Relaxed surfaces of ZrGa2 (Imma)

Miller indices refer to the conventional cell with roughly a = 4.0 Å, b = 6.6 Å, c = 7.9 Å. A slab's termination, or an adsorbate's site, needn't be the most stable one. Unless it was free, the lattice is the bulk crystal's, which may come from another functional.

A (103) slab (16 Ga and 8 Zr atoms), relaxed in r2SCAN:
24
Lattice="6.6048 0 0 -3.3024 7.1872 0 0 0 22.5606" pbc="T T F"
Ga 0.294 0.45 7.805
Ga 3.009 0.45 7.805
Zr 1.651 2.981 7.828
Ga -0.341 5.03 7.86
Ga 3.643 5.03 7.86
Zr 4.954 2.538 8.499
Zr 1.651 6.433 9.597
Ga 0.284 3.863 10.111
Ga 3.018 3.863 10.111
Ga 0.324 1.334 10.252
Ga 2.978 1.334 10.252
Zr -1.651 5.912 10.55
Zr 4.954 2.587 12.01
Ga 0.324 7.166 12.308
Ga 2.978 7.166 12.308
Ga 0.284 4.636 12.449
Ga 3.018 4.636 12.449
Zr 1.651 2.066 12.964
Zr -1.651 5.961 14.062
Ga -0.341 3.469 14.701
Ga 3.643 3.469 14.701
Zr 1.651 5.518 14.733
Ga -0.294 0.862 14.756
Ga 3.596 0.862 14.756

A (103) slab with H added as an adsorbate (16 Ga, 1 H and 8 Zr atoms), relaxed in r2SCAN with the first 12 atoms held:
25
Lattice="6.6048 0 0 -3.3024 7.1872 0 0 0 22.5606" pbc="T T F"
Ga 0.294 0.45 6.555
Ga 3.009 0.45 6.555
Zr 1.651 2.981 6.578
Ga -0.341 5.03 6.61
Ga 3.643 5.03 6.61
Zr 4.954 2.538 7.249
Zr 1.651 6.433 8.347
Ga 0.284 3.863 8.861
Ga 3.018 3.863 8.861
Ga 0.324 1.334 9.002
Ga 2.978 1.334 9.002
Zr -1.651 5.912 9.3
Zr 4.956 2.604 10.717
Ga 0.346 7.17 11.045
Ga 2.989 7.175 11.083
Ga 0.281 4.644 11.192
Ga 3 4.644 11.213
Zr 1.655 2.05 11.728
Zr -1.585 5.961 12.87
Ga 3.698 0.98 13.404
Ga -0.381 3.359 13.361
Ga 3.616 3.515 13.458
Zr 1.567 5.512 13.526
Ga -0.252 0.781 13.584
H -0.173 6.095 14.322

A (103) slab with H added as an adsorbate (16 Ga, 1 H and 8 Zr atoms), relaxed in r2SCAN with the first 12 atoms held:
25
Lattice="6.6048 0 0 -3.3024 7.1872 0 0 0 22.5606" pbc="T T F"
Ga 0.294 0.45 6.555
Ga 3.009 0.45 6.555
Zr 1.651 2.981 6.578
Ga -0.341 5.03 6.61
Ga 3.643 5.03 6.61
Zr 4.954 2.538 7.249
Zr 1.651 6.433 8.347
Ga 0.284 3.863 8.861
Ga 3.018 3.863 8.861
Ga 0.324 1.334 9.002
Ga 2.978 1.334 9.002
Zr -1.651 5.912 9.3
Zr 4.954 2.636 10.767
Ga 3.626 0.034 11.103
Ga 6.281 0.034 11.103
Ga 0.294 4.691 11.185
Ga 3.009 4.691 11.185
Zr 1.651 2.15 11.571
Zr -1.651 5.936 12.801
Ga -0.308 3.523 13.456
Ga 3.61 3.523 13.456
Zr 1.651 5.735 13.452
Ga 0.068 0.933 13.575
Ga 3.235 0.933 13.575
H 4.954 0.513 14.059
